Relaxed structures: P42/mnm Ti2N(110) on Fd-3m LiGa(110)

5 cells of Ti2N(110) on 4 of LiGa(110), with [1-11] along [1-1-2]; the film is strained by +4.3% and −3.1% in the plane and +0.1% along its normal. The learned potential PET-MAD placed the film on the substrate, for up to three pairs of terminations. DFT then relaxed up to 6 Å on each side of the interface, with the rest of the substrate held and the rest of the film rigid, and the same atoms of each slab alone.

The interface (48 Ga, 48 Li, 40 N and 80 Ti atoms), relaxed in r2SCAN+rVV10:
216
Lattice="4.341 6.1391 0 -13.023 6.1391 0 0 0 40.32" pbc="T T F"
Li -2.178 2.951 7.258
Li -8.688 4.726 7.275
Li -4.347 4.726 7.275
Li -0.006 4.726 7.275
Li -10.86 9.09 7.258
Li -6.519 9.09 7.258
Li -2.178 9.09 7.258
Li -8.688 10.865 7.275
Ga -0.002 1.467 7.524
Ga -10.855 6.216 7.525
Ga -6.514 6.216 7.525
Ga -2.173 6.216 7.525
Ga 2.168 6.216 7.525
Ga -8.684 7.606 7.524
Ga -4.343 7.606 7.524
Ga -0.002 7.606 7.524
Ga -4.344 3.091 9.649
Ga -0.003 3.091 9.649
Ga -6.515 4.584 9.644
Ga -2.174 4.584 9.644
Ga 2.167 4.584 9.644
Ga -8.685 9.23 9.649
Ga -4.344 9.23 9.649
Ga -6.515 10.723 9.644
Li -2.17 1.565 9.7
Li -8.684 6.113 9.7
Li -4.343 6.113 9.7
Li -0.002 6.113 9.7
Li -10.852 7.704 9.7
Li -6.511 7.704 9.7
Li -2.17 7.704 9.7
Li -8.684 12.252 9.7
Ga 0 1.542 11.869
Li -6.511 3.078 11.858
Li -2.17 3.078 11.858
Li 2.171 3.078 11.858
Li -8.683 4.599 11.859
Li -4.342 4.599 11.859
Li -0.001 4.599 11.859
Ga -10.852 6.133 11.868
Ga -6.511 6.133 11.868
Ga -2.17 6.133 11.868
Ga 2.171 6.133 11.868
Ga -8.682 7.681 11.869
Ga -4.341 7.681 11.869
Ga 0 7.681 11.869
Li -6.511 9.217 11.858
Li -8.683 10.738 11.859
Ga -4.331 3.064 13.899
Li -4.264 6.143 13.928
Ga -6.453 4.604 14.017
Ga -2.138 4.561 13.955
Ga -4.324 9.205 14.045
Ga -6.498 10.734 13.955
Li -2.139 1.643 14.071
Ga 0.07 3.092 14.084
Ga 2.194 4.615 14.068
Li -6.582 7.593 14.092
Li -2.123 7.766 14.104
Li 0.03 6.031 14.196
Ga -8.656 9.271 14.154
Li -8.679 12.218 14.2
Li -10.764 7.679 14.283
Li -8.659 5.805 14.67
Li -4.366 4.507 15.939
Ga -2.105 6.061 16.056
Ga -4.186 7.546 16.095
Ga -0.029 7.822 16.108
Li -6.148 9.269 16.13
Ga -11.061 5.839 16.225
Ga 2.141 6.296 16.178
Ga 0.132 1.571 16.258
Li -1.63 3.451 16.36
Ga -6.47 6.19 16.423
Ga -8.555 7.826 16.368
Li -6.915 3.502 16.492
Li 2.355 3.612 16.657
Li -8.957 5.147 17.931
Li 0.029 5.427 17.899
Li -10.686 7.568 18.099
Li -1.972 7.638 18.111
Li -7.665 10.046 18.134
Li -2.856 2.001 18.213
Li -3.825 5.259 18.188
Li 3.793 5.978 18.198
Li -5.337 7.678 18.354
Li -0.225 2.2 19.035
Li -8.018 7.741 19.094
Ga -6.343 5.335 19.418
Ga -4.728 2.947 19.743
Ga -1.882 4.458 19.778
Ga -10.032 10.135 19.814
Ga -11.176 5.688 19.89
Ga 1.586 6.307 19.963
Ga -5.411 9.571 20.01
Ga -3.527 6.947 20.075
Ti 0.511 4.119 20.843
Ti -0.979 6.744 20.771
Ti -2.814 9.293 20.772
Ti -8.664 5.651 20.877
Ti -10.638 7.934 20.919
Ti -2.38 2.407 21.392
Ti -4.178 4.852 21.437
Ti 3.843 6.182 21.363
Ti -5.941 7.281 21.403
Ti -7.715 9.687 21.381
N -1.489 1.189 22.772
Ti -5.068 2.575 22.827
N -3.25 3.632 22.781
N 0.653 4.261 22.84
Ti -1.442 4.72 22.825
Ti -10.97 5.937 22.831
N -5.014 6.097 22.804
Ti 1.022 6.247 22.825
N -1.083 6.714 22.8
Ti -3.183 7.18 22.812
N -6.744 8.544 22.792
N -2.819 9.17 22.81
Ti -4.912 9.63 22.81
Ti -10.285 9.943 22.821
N -8.457 11.007 22.75
Ti 0.288 2.265 22.904
Ti -6.798 5.018 22.928
N -8.895 5.478 22.861
Ti -8.522 7.471 22.931
N -10.629 7.94 22.902
Ti -2.389 2.41 24.218
Ti -4.107 4.869 24.227
Ti 3.691 6.082 24.213
Ti -5.834 7.345 24.226
Ti -7.585 9.798 24.218
Ti 0.658 4.263 24.883
Ti -8.917 5.463 24.894
Ti -1.085 6.709 24.863
Ti -10.635 7.937 24.904
Ti -2.831 9.153 24.874
Ti -0.29 1.949 26.293
N -2.386 2.41 26.291
Ti -4.483 2.872 26.291
N 1.52 3.025 26.29
N -8.03 4.253 26.29
Ti -2.027 4.405 26.293
N -4.122 4.866 26.291
Ti -6.22 5.328 26.291
N -0.216 5.481 26.29
Ti -11.577 5.633 26.293
N 3.692 6.094 26.291
Ti 1.594 6.556 26.291
N -9.766 6.708 26.29
Ti -3.763 6.861 26.293
N -5.859 7.322 26.291
Ti -7.956 7.784 26.291
N -1.953 7.936 26.29
Ti -5.499 9.316 26.293
N -7.595 9.777 26.291
Ti -9.692 10.239 26.291
Ti 0.654 4.253 27.709
Ti -8.897 5.481 27.709
Ti -1.083 6.709 27.709
Ti -10.633 7.937 27.709
Ti -2.819 9.164 27.709
Ti -2.386 2.41 28.363
Ti -4.123 4.865 28.363
Ti 3.691 6.093 28.363
Ti -5.859 7.321 28.363
Ti -7.596 9.777 28.363
N -1.52 1.18 29.744
N -3.256 3.635 29.744
N -4.992 6.091 29.744
N -6.729 8.547 29.744
N -8.465 11.002 29.744
Ti 0.283 2.263 29.752
Ti -5.059 2.553 29.754
N 0.651 4.25 29.783
Ti -1.453 4.718 29.752
Ti -6.795 5.009 29.754
N -8.899 5.478 29.783
Ti -11.004 5.946 29.752
Ti 1.019 6.237 29.754
N -1.085 6.706 29.783
Ti -3.19 7.174 29.752
Ti -8.531 7.465 29.754
N -10.635 7.934 29.783
N -2.822 9.162 29.783
Ti -4.926 9.63 29.752
Ti -10.268 9.92 29.754
Ti -2.387 2.408 31.163
Ti -4.124 4.863 31.163
Ti 3.69 6.091 31.163
Ti -5.86 7.319 31.163
Ti -7.596 9.775 31.163
Ti 0.651 4.251 31.87
Ti -8.9 5.479 31.87
Ti -1.086 6.706 31.87
Ti -10.636 7.934 31.87
Ti -2.822 9.162 31.87
Ti -0.293 1.932 33.105
Ti -4.481 2.882 33.105
N 1.516 3.02 33.123
N -8.035 4.247 33.123
Ti -2.03 4.388 33.105
Ti -6.218 5.338 33.105
N -0.221 5.475 33.123
Ti -11.58 5.616 33.105
Ti 1.596 6.565 33.105
N -9.771 6.703 33.123
Ti -3.766 6.843 33.105
Ti -7.954 7.793 33.105
N -1.957 7.931 33.123
Ti -5.503 9.299 33.105
Ti -9.69 10.249 33.105
N -2.387 2.406 33.32
N -4.123 4.862 33.32
N 3.69 6.09 33.32
N -5.86 7.318 33.32
N -7.596 9.773 33.32

The strained slab of P42/mnm Ti2N(110) alone (40 N and 80 Ti atoms), relaxed in r2SCAN+rVV10:
120
Lattice="4.341 6.1391 0 -13.023 6.1391 0 0 0 25.6" pbc="T T F"
Ti 0.625 4.147 6.621
Ti -8.925 5.375 6.621
Ti -1.111 6.603 6.621
Ti -10.661 7.83 6.621
Ti -2.847 9.058 6.621
Ti -2.414 2.305 7.116
Ti -4.15 4.761 7.116
Ti 3.664 5.988 7.116
Ti -5.887 7.216 7.116
Ti -7.623 9.672 7.116
N -1.545 1.077 8.421
N -3.282 3.533 8.421
N -5.018 5.989 8.421
N -6.754 8.444 8.421
N -8.491 10.9 8.421
Ti 0.259 2.151 8.509
Ti -5.085 2.459 8.51
Ti -1.478 4.607 8.509
Ti -6.822 4.915 8.51
Ti -11.028 5.835 8.509
Ti 0.992 6.143 8.51
Ti -3.214 7.062 8.509
Ti -8.558 7.371 8.51
Ti -4.95 9.518 8.509
Ti -10.295 9.826 8.51
N 0.625 4.147 8.569
N -8.925 5.375 8.569
N -1.111 6.603 8.569
N -10.661 7.83 8.569
N -2.847 9.058 8.569
Ti -2.413 2.305 9.902
Ti -4.149 4.761 9.902
Ti 3.665 5.989 9.902
Ti -5.886 7.217 9.902
Ti -7.622 9.672 9.902
Ti 0.624 4.146 10.579
Ti -8.926 5.374 10.579
Ti -1.112 6.602 10.579
Ti -10.662 7.83 10.579
Ti -2.848 9.058 10.579
Ti -0.318 1.844 11.981
N -2.413 2.304 11.979
Ti -4.51 2.767 11.979
N 1.493 2.919 11.978
N -8.057 4.147 11.978
Ti -2.054 4.299 11.981
N -4.15 4.76 11.979
Ti -6.247 5.222 11.979
N -0.243 5.375 11.978
Ti -11.604 5.527 11.981
N 3.664 5.988 11.979
Ti 1.567 6.45 11.979
N -9.794 6.603 11.978
Ti -3.79 6.755 11.981
N -5.886 7.216 11.979
Ti -7.983 7.678 11.979
N -1.98 7.83 11.978
Ti -5.527 9.21 11.981
N -7.622 9.671 11.979
Ti -9.72 10.133 11.979
Ti 0.626 4.147 13.397
Ti -8.924 5.375 13.397
Ti -1.11 6.603 13.397
Ti -10.66 7.831 13.397
Ti -2.846 9.059 13.397
Ti -2.414 2.304 14.052
Ti -4.15 4.76 14.052
Ti 3.664 5.987 14.052
Ti -5.886 7.215 14.052
Ti -7.623 9.671 14.052
N -1.547 1.074 15.432
Ti 0.256 2.157 15.441
Ti -5.086 2.447 15.442
N -3.283 3.53 15.432
Ti -1.481 4.613 15.441
Ti -6.822 4.903 15.442
Ti -11.031 5.84 15.441
N -5.02 5.985 15.432
Ti 0.992 6.131 15.442
Ti -3.217 7.068 15.441
Ti -8.559 7.359 15.442
N -6.756 8.441 15.432
Ti -4.954 9.524 15.441
Ti -10.295 9.814 15.442
N -8.493 10.896 15.432
N 0.624 4.144 15.471
N -8.926 5.372 15.471
N -1.112 6.6 15.471
N -10.663 7.828 15.471
N -2.849 9.056 15.471
Ti -2.414 2.302 16.852
Ti -4.151 4.758 16.852
Ti 3.663 5.985 16.852
Ti -5.887 7.213 16.852
Ti -7.624 9.669 16.852
Ti 0.623 4.145 17.558
Ti -8.927 5.373 17.558
Ti -1.113 6.601 17.558
Ti -10.663 7.828 17.558
Ti -2.85 9.056 17.558
Ti -0.321 1.826 18.793
Ti -4.508 2.776 18.793
N 1.488 2.914 18.811
N -8.062 4.142 18.811
Ti -2.057 4.282 18.793
Ti -6.245 5.232 18.793
N -0.248 5.369 18.811
Ti -11.607 5.51 18.793
Ti 1.569 6.46 18.793
N -9.798 6.597 18.811
Ti -3.794 6.738 18.793
Ti -7.981 7.687 18.793
N -1.985 7.825 18.811
Ti -5.53 9.193 18.793
Ti -9.718 10.143 18.793
N -2.414 2.301 19.008
N -4.151 4.756 19.008
N 3.663 5.984 19.008
N -5.887 7.212 19.008
N -7.624 9.668 19.008

The interface (48 Ga, 48 Li, 40 N and 80 Ti atoms), relaxed in r2SCAN+rVV10:
216
Lattice="4.341 6.1391 0 -13.023 6.1391 0 0 0 40.32" pbc="T T F"
Li -2.178 2.951 7.132
Li -8.688 4.726 7.149
Li -4.347 4.726 7.149
Li -0.006 4.726 7.149
Li -10.86 9.09 7.132
Li -6.519 9.09 7.132
Li -2.178 9.09 7.132
Li -8.688 10.865 7.149
Ga -0.002 1.467 7.399
Ga -10.855 6.216 7.4
Ga -6.514 6.216 7.4
Ga -2.173 6.216 7.4
Ga 2.168 6.216 7.4
Ga -8.684 7.606 7.399
Ga -4.343 7.606 7.399
Ga -0.002 7.606 7.399
Ga -4.344 3.091 9.524
Ga -0.003 3.091 9.524
Ga -6.515 4.584 9.519
Ga -2.174 4.584 9.519
Ga 2.167 4.584 9.519
Ga -8.685 9.23 9.524
Ga -4.344 9.23 9.524
Ga -6.515 10.723 9.519
Li -2.17 1.565 9.574
Li -8.684 6.113 9.575
Li -4.343 6.113 9.575
Li -0.002 6.113 9.575
Li -10.852 7.704 9.574
Li -6.511 7.704 9.574
Li -2.17 7.704 9.574
Li -8.684 12.252 9.575
Ga 0 1.542 11.744
Li -6.511 3.078 11.732
Li -2.17 3.078 11.732
Li 2.171 3.078 11.732
Li -8.683 4.599 11.734
Li -4.342 4.599 11.734
Li -0.001 4.599 11.734
Ga -10.852 6.133 11.743
Ga -6.511 6.133 11.743
Ga -2.17 6.133 11.743
Ga 2.171 6.133 11.743
Ga -8.682 7.681 11.744
Ga -4.341 7.681 11.744
Ga 0 7.681 11.744
Li -6.511 9.217 11.732
Li -8.683 10.738 11.734
Li -2.169 1.547 13.827
Ga -2.202 4.646 13.836
Li -8.677 12.165 13.82
Ga -4.342 3.091 13.926
Ga -0.024 3.131 13.867
Ga 2.179 4.521 13.875
Ga -8.653 9.236 13.944
Ga -6.518 4.564 13.978
Li -8.67 6.1 14.028
Li -4.372 6.113 13.959
Li 0.006 6.053 13.974
Li -10.861 7.744 13.961
Li -6.497 7.73 13.975
Li -2.167 7.74 13.994
Ga -4.327 9.252 13.994
Ga -6.491 10.739 13.953
Ga -0.023 1.537 15.778
Ga 2.125 6.065 15.842
Li -2.107 3.157 15.85
Ga 0.069 7.597 16.044
Ga -6.446 6.132 16.095
Ga -2.085 6.077 16.064
Ga -10.843 6.252 16.096
Ga -4.363 7.66 16.107
Ga -8.722 7.764 16.12
Li -4.288 4.574 16.295
Li -6.541 9.269 16.336
Li -8.722 10.981 16.275
Li 2.116 3.027 16.565
Li 0.071 4.607 16.574
Li -8.623 4.738 16.618
Li -2.17 9.04 16.598
Li -1.897 1.497 17.607
Li 0.648 0.966 18.089
Ga -4.215 2.632 18.292
Ga -1.976 4.322 18.301
Li -3.427 6.515 18.261
Li -7.328 7.259 18.253
Ga 2.203 5.117 18.437
Ga -8.867 9.511 18.393
Ga -6.491 11.124 18.375
Ga -5.828 4.899 18.461
Ga -4.906 8.85 18.484
Ga 0.28 3.289 19.021
Li -0.347 6.261 19.347
Li -8.327 4.987 19.535
Li -10.072 7.419 19.45
Li -2.314 8.741 19.529
Ti -1.889 1.949 20.131
Ti -8.785 11.682 20.136
Ti -3.784 4.37 20.171
Ti -5.362 6.842 20.235
Ti -6.992 9.275 20.189
N -0.983 0.695 21.425
N -0.559 6.213 21.398
N -10.107 7.466 21.437
Ti 0.833 1.821 21.455
N -2.744 3.163 21.465
N 1.211 3.775 21.508
Ti -0.904 4.253 21.502
N -8.373 4.998 21.49
Ti -10.437 5.488 21.501
Ti 1.523 5.722 21.494
Ti -2.624 6.702 21.534
Ti -0.226 8.193 21.536
N -2.302 8.673 21.486
Ti -9.773 9.434 21.514
N -7.917 10.52 21.501
Ti -6.315 4.519 21.591
N -4.479 5.624 21.555
Ti -8.033 6.967 21.58
N -6.196 8.062 21.569
Ti -4.353 9.155 21.559
Ti -1.856 1.918 22.883
Ti -3.579 4.38 22.917
Ti -7.068 9.312 22.929
Ti -8.796 11.774 22.892
Ti -5.322 6.844 22.954
Ti 1.165 3.767 23.587
Ti -8.387 4.985 23.593
Ti -0.571 6.218 23.556
Ti -10.125 7.444 23.568
Ti -2.306 8.669 23.588
Ti 0.22 1.461 24.971
N -1.868 1.924 24.963
Ti -3.954 2.389 24.965
N -7.509 3.765 24.997
Ti -1.506 3.912 24.97
N -3.598 4.378 24.978
Ti -5.691 4.841 24.981
N 0.303 5.002 24.977
Ti 2.126 6.074 24.958
N -9.253 6.224 24.984
Ti -3.239 6.368 24.988
N -5.339 6.834 24.998
Ti -7.436 7.302 24.979
N -1.427 7.445 24.983
N -10.985 8.674 24.979
Ti -4.983 8.828 24.995
N -7.078 9.292 24.985
Ti -9.171 9.76 24.964
Ti -6.724 11.286 24.981
N -8.812 11.749 24.967
Ti 1.173 3.767 26.392
Ti -8.377 4.995 26.392
Ti -0.564 6.223 26.392
Ti -10.114 7.451 26.392
Ti -2.3 8.678 26.392
Ti -1.867 1.924 27.047
Ti -3.603 4.379 27.047
Ti -5.34 6.835 27.047
Ti -7.076 9.291 27.047
Ti -8.813 11.746 27.047
N -1 0.694 28.44
N -2.737 3.149 28.44
N -4.473 5.605 28.44
N -6.209 8.061 28.44
N -7.946 10.516 28.44
Ti 0.81 1.775 28.452
N 1.171 3.764 28.454
Ti -0.927 4.231 28.452
Ti -6.283 4.525 28.456
N -8.379 4.992 28.454
Ti -10.477 5.459 28.452
Ti 1.531 5.753 28.456
N -0.566 6.22 28.454
Ti -2.663 6.686 28.452
Ti -8.019 6.981 28.456
N -10.116 7.448 28.454
Ti -0.205 8.209 28.456
N -2.302 8.676 28.454
Ti -4.4 9.142 28.452
Ti -9.755 9.437 28.456
Ti -1.866 1.922 29.846
Ti -3.602 4.378 29.846
Ti -5.339 6.833 29.846
Ti -7.075 9.289 29.846
Ti -8.812 11.745 29.846
Ti 1.166 3.761 30.519
Ti -8.385 4.988 30.519
Ti -0.571 6.216 30.519
Ti -10.121 7.444 30.519
Ti -2.307 8.672 30.519
Ti 0.196 1.434 31.877
Ti -3.936 2.402 31.873
Ti -1.54 3.889 31.877
Ti -5.673 4.858 31.873
Ti 2.141 6.086 31.873
Ti -3.276 6.345 31.877
Ti -7.409 7.313 31.873
Ti -5.013 8.801 31.877
Ti -9.146 9.769 31.873
Ti -6.749 11.256 31.877
N -1.874 1.916 31.973
N -7.514 3.762 31.962
N -3.61 4.372 31.973
N 0.3 4.99 31.962
N -9.251 6.217 31.962
N -5.347 6.827 31.973
N -1.437 7.445 31.962
N -10.987 8.673 31.962
N -7.083 9.283 31.973
N -8.819 11.739 31.973
Ti 1.16 3.755 33.246
Ti -8.39 4.983 33.246
Ti -0.576 6.211 33.246
Ti -10.126 7.439 33.246
Ti -2.313 8.667 33.246

The strained slab of P42/mnm Ti2N(110) alone (40 N and 80 Ti atoms), relaxed in r2SCAN+rVV10:
120
Lattice="4.341 6.1391 0 -13.023 6.1391 0 0 0 26.88" pbc="T T F"
Ti -1.868 1.927 6.953
Ti -3.604 4.383 6.953
Ti -5.341 6.839 6.953
Ti -7.077 9.294 6.953
Ti -8.813 11.75 6.953
N -0.998 0.7 8.224
Ti 0.854 1.803 8.234
N -2.735 3.156 8.224
N 1.172 3.77 8.171
Ti -0.883 4.258 8.234
Ti -6.323 4.509 8.235
N -8.378 4.998 8.171
Ti -10.433 5.486 8.234
N -4.471 5.612 8.224
Ti 1.49 5.737 8.235
N -0.565 6.226 8.171
Ti -2.619 6.714 8.234
Ti -8.06 6.965 8.235
N -10.115 7.453 8.171
N -6.207 8.067 8.224
Ti -0.246 8.193 8.235
N -2.301 8.681 8.171
Ti -4.356 9.169 8.234
Ti -9.796 9.421 8.235
N -7.944 10.523 8.224
Ti -1.866 1.929 9.641
Ti -3.602 4.384 9.641
Ti -5.339 6.84 9.641
Ti -7.075 9.295 9.641
Ti -8.812 11.751 9.641
Ti 1.171 3.769 10.309
Ti -8.38 4.997 10.309
Ti -0.566 6.225 10.309
Ti -10.116 7.452 10.309
Ti -2.302 8.68 10.309
Ti 0.227 1.463 11.702
N -1.867 1.928 11.702
Ti -3.961 2.393 11.7
N -7.511 3.77 11.71
Ti -1.51 3.918 11.702
N -3.604 4.383 11.702
Ti -5.698 4.848 11.7
N 0.303 4.997 11.71
Ti 2.116 6.076 11.7
N -9.247 6.225 11.71
Ti -3.246 6.374 11.702
N -5.34 6.839 11.702
Ti -7.434 7.304 11.7
N -1.433 7.453 11.71
N -10.984 8.681 11.71
Ti -4.982 8.83 11.702
N -7.076 9.295 11.702
Ti -9.171 9.76 11.7
Ti -6.719 11.285 11.702
N -8.813 11.75 11.702
Ti 1.172 3.77 13.114
Ti -8.378 4.998 13.114
Ti -0.565 6.226 13.114
Ti -10.115 7.454 13.114
Ti -2.301 8.681 13.114
Ti -1.868 1.927 13.769
Ti -3.605 4.382 13.769
Ti -5.341 6.838 13.769
Ti -7.077 9.294 13.769
Ti -8.814 11.749 13.769
N -1.001 0.697 15.162
Ti 0.808 1.778 15.174
N -2.738 3.152 15.162
N 1.17 3.768 15.176
Ti -0.928 4.234 15.174
Ti -6.284 4.528 15.178
N -8.38 4.995 15.176
Ti -10.478 5.462 15.174
N -4.474 5.608 15.162
Ti 1.53 5.756 15.178
N -0.567 6.223 15.176
Ti -2.664 6.689 15.174
Ti -8.02 6.984 15.178
N -10.117 7.451 15.176
N -6.21 8.064 15.162
Ti -0.206 8.212 15.178
N -2.303 8.679 15.176
Ti -4.401 9.145 15.174
Ti -9.757 9.44 15.178
N -7.947 10.519 15.162
Ti -1.867 1.925 16.568
Ti -3.603 4.381 16.568
Ti -5.34 6.836 16.568
Ti -7.076 9.292 16.568
Ti -8.813 11.748 16.568
Ti 1.165 3.764 17.241
Ti -8.386 4.991 17.241
Ti -0.572 6.219 17.241
Ti -10.122 7.447 17.241
Ti -2.308 8.675 17.241
Ti 0.195 1.437 18.599
Ti -3.938 2.405 18.596
Ti -1.541 3.893 18.599
Ti -5.674 4.861 18.596
Ti 2.14 6.089 18.596
Ti -3.278 6.348 18.599
Ti -7.41 7.316 18.596
Ti -5.014 8.804 18.599
Ti -9.147 9.772 18.596
Ti -6.75 11.259 18.599
N -1.875 1.919 18.695
N -7.515 3.765 18.684
N -3.611 4.375 18.695
N 0.299 4.993 18.684
N -9.252 6.22 18.684
N -5.348 6.83 18.695
N -1.438 7.448 18.684
N -10.988 8.676 18.684
N -7.084 9.286 18.695
N -8.821 11.742 18.695
Ti 1.159 3.758 19.968
Ti -8.391 4.986 19.968
Ti -0.577 6.214 19.968
Ti -10.128 7.442 19.968
Ti -2.314 8.67 19.968

The interface (48 Ga, 48 Li, 40 N and 80 Ti atoms), relaxed in r2SCAN+rVV10:
216
Lattice="4.341 6.1391 0 -13.023 6.1391 0 0 0 40.32" pbc="T T F"
Li -2.178 2.951 7.155
Li -8.688 4.726 7.172
Li -4.347 4.726 7.172
Li -0.006 4.726 7.172
Li -10.86 9.09 7.155
Li -6.519 9.09 7.155
Li -2.178 9.09 7.155
Li -8.688 10.865 7.172
Ga -0.002 1.467 7.421
Ga -10.855 6.216 7.422
Ga -6.514 6.216 7.422
Ga -2.173 6.216 7.422
Ga 2.168 6.216 7.422
Ga -8.684 7.606 7.421
Ga -4.343 7.606 7.421
Ga -0.002 7.606 7.421
Ga -4.344 3.091 9.546
Ga -0.003 3.091 9.546
Ga -6.515 4.584 9.541
Ga -2.174 4.584 9.541
Ga 2.167 4.584 9.541
Ga -8.685 9.23 9.546
Ga -4.344 9.23 9.546
Ga -6.515 10.723 9.541
Li -2.17 1.565 9.597
Li -8.684 6.113 9.597
Li -4.343 6.113 9.597
Li -0.002 6.113 9.597
Li -10.852 7.704 9.597
Li -6.511 7.704 9.597
Li -2.17 7.704 9.597
Li -8.684 12.252 9.597
Ga 0 1.542 11.766
Li -6.511 3.078 11.755
Li -2.17 3.078 11.755
Li 2.171 3.078 11.755
Li -8.683 4.599 11.756
Li -4.342 4.599 11.756
Li -0.001 4.599 11.756
Ga -10.852 6.133 11.765
Ga -6.511 6.133 11.765
Ga -2.17 6.133 11.765
Ga 2.171 6.133 11.765
Ga -8.682 7.681 11.766
Ga -4.341 7.681 11.766
Ga 0 7.681 11.766
Li -6.511 9.217 11.755
Li -8.683 10.738 11.756
Ga -4.327 3.038 13.924
Ga -6.501 4.57 13.936
Ga -2.179 4.587 13.923
Li -4.35 6.1 13.893
Li -6.501 7.745 13.916
Li -2.188 7.701 13.949
Ga -4.342 9.268 13.918
Li -2.163 1.505 13.978
Ga -0.006 3.086 13.99
Ga 2.168 4.579 14.013
Li -8.665 6.143 13.965
Li -0.01 6.1 14.01
Li -10.857 7.716 14.029
Ga -8.686 9.225 13.96
Ga -6.519 10.757 13.96
Li -8.683 12.252 13.991
Ga -4.359 7.68 15.933
Ga -6.496 6.206 15.987
Li -2.122 3.013 16.121
Li -4.371 4.575 16.061
Ga -2.17 6.156 16.071
Ga -8.688 7.65 16.149
Ga -0.004 1.499 16.182
Ga -10.859 6.167 16.194
Ga 2.194 6.172 16.228
Ga 0.019 7.636 16.178
Li -6.517 9.157 16.222
Li -8.702 10.751 16.25
Li -8.664 4.773 16.262
Li -2.19 9.03 16.308
Li 0.045 4.716 16.391
Li -10.865 9.08 16.488
Ga -2.163 4.63 18.146
Ga -6.486 4.765 18.082
Li -4.1 6.271 18.081
Ga -4.354 9.114 18.08
Ga -4.453 3.153 18.23
Ga -8.565 9.093 18.315
Ga -6.472 10.706 18.311
Ga 0.032 3.021 18.387
Ga 2.034 4.691 18.46
Li -6.351 7.38 18.584
Li -2.28 1.871 18.712
Li -8.732 12.194 18.677
Li -0.767 6.515 19.456
Li -10.427 7.703 19.494
Li -8.614 5.315 19.561
Li -2.446 8.901 19.64
N -5.651 7.116 20.749
N -2.179 2.122 20.795
Ti -1.784 4.16 20.776
Ti -5.928 5.139 20.825
N 4.068 5.927 20.787
Ti -5.233 9.09 20.799
Ti -9.403 10.049 20.798
Ti -0.051 1.773 20.889
Ti -4.182 2.661 20.926
N -3.889 4.642 20.875
Ti -11.301 5.39 20.93
Ti 1.916 6.256 20.883
Ti -3.517 6.625 20.88
Ti -7.701 7.633 20.935
N -7.294 9.582 20.932
N 1.829 2.777 21.038
N -7.747 4.043 20.98
N 0.024 5.296 21.009
N -9.471 6.504 20.983
N -1.703 7.698 20.976
Ti 0.921 4.033 22.233
Ti -8.606 5.259 22.267
Ti -0.866 6.466 22.26
Ti -10.323 7.726 22.278
Ti -2.59 8.937 22.269
Ti -2.096 2.197 22.93
Ti 3.965 5.881 22.935
Ti -5.571 7.117 22.928
Ti -3.827 4.66 22.952
Ti -7.323 9.576 22.979
N -1.241 0.97 24.334
N -2.969 3.422 24.345
N 0.932 4.04 24.342
N -4.714 5.886 24.338
N -6.44 8.333 24.344
Ti 0.566 2.047 24.381
Ti -4.778 2.348 24.372
Ti -1.169 4.501 24.395
Ti -6.514 4.804 24.373
N -8.619 5.272 24.357
Ti -10.72 5.733 24.386
Ti 1.292 6.034 24.375
N -0.809 6.494 24.354
Ti -2.907 6.959 24.39
Ti -8.249 7.26 24.383
N -10.35 7.727 24.362
N -2.539 8.949 24.356
Ti -4.645 9.419 24.383
Ti -9.991 9.72 24.394
N -8.191 10.804 24.354
Ti -2.106 2.2 25.771
Ti -3.842 4.655 25.771
Ti 3.972 5.883 25.771
Ti -5.579 7.111 25.771
Ti -7.315 9.567 25.771
Ti 0.932 4.04 26.425
Ti -8.619 5.268 26.425
Ti -0.805 6.495 26.425
Ti -10.355 7.723 26.425
Ti -2.541 8.951 26.425
Ti -0.011 1.738 27.845
N -2.107 2.199 27.843
Ti -4.204 2.661 27.843
N 1.799 2.813 27.842
N -7.751 4.041 27.842
Ti -1.747 4.193 27.845
N -3.843 4.654 27.843
Ti -5.94 5.116 27.843
N 0.063 5.269 27.842
Ti -11.298 5.421 27.845
N 3.971 5.882 27.843
Ti 1.873 6.344 27.843
N -9.487 6.497 27.842
Ti -3.484 6.649 27.845
N -5.579 7.11 27.843
Ti -7.677 7.572 27.843
N -1.673 7.725 27.842
Ti -5.22 9.105 27.845
N -7.316 9.566 27.843
Ti -9.413 10.028 27.843
Ti 0.932 4.042 29.226
Ti -8.618 5.269 29.226
Ti -0.804 6.497 29.226
Ti -10.354 7.725 29.226
Ti -2.541 8.953 29.226
Ti -2.108 2.198 29.915
Ti -3.845 4.654 29.915
Ti 3.969 5.881 29.915
Ti -5.581 7.109 29.915
Ti -7.317 9.565 29.915
N 0.93 4.038 31.248
N -8.62 5.266 31.248
N -0.806 6.493 31.248
N -10.356 7.721 31.248
N -2.542 8.949 31.248
Ti 0.573 2.041 31.276
Ti -4.789 2.35 31.274
Ti -1.163 4.497 31.276
Ti -6.525 4.806 31.274
Ti -10.714 5.724 31.276
Ti 1.289 6.034 31.274
Ti -2.9 6.952 31.276
Ti -8.261 7.262 31.274
Ti -4.636 9.408 31.276
Ti -9.998 9.717 31.274
N -1.24 0.969 31.398
N -2.977 3.425 31.398
N -4.713 5.881 31.398
N -6.449 8.336 31.398
N -8.186 10.792 31.398
Ti -2.112 2.195 32.709
Ti -3.848 4.651 32.709
Ti 3.966 5.879 32.709
Ti -5.585 7.106 32.709
Ti -7.321 9.562 32.709
Ti 0.929 4.033 33.23
Ti -8.622 5.261 33.23
Ti -0.808 6.488 33.23
Ti -10.358 7.716 33.23
Ti -2.544 8.944 33.23
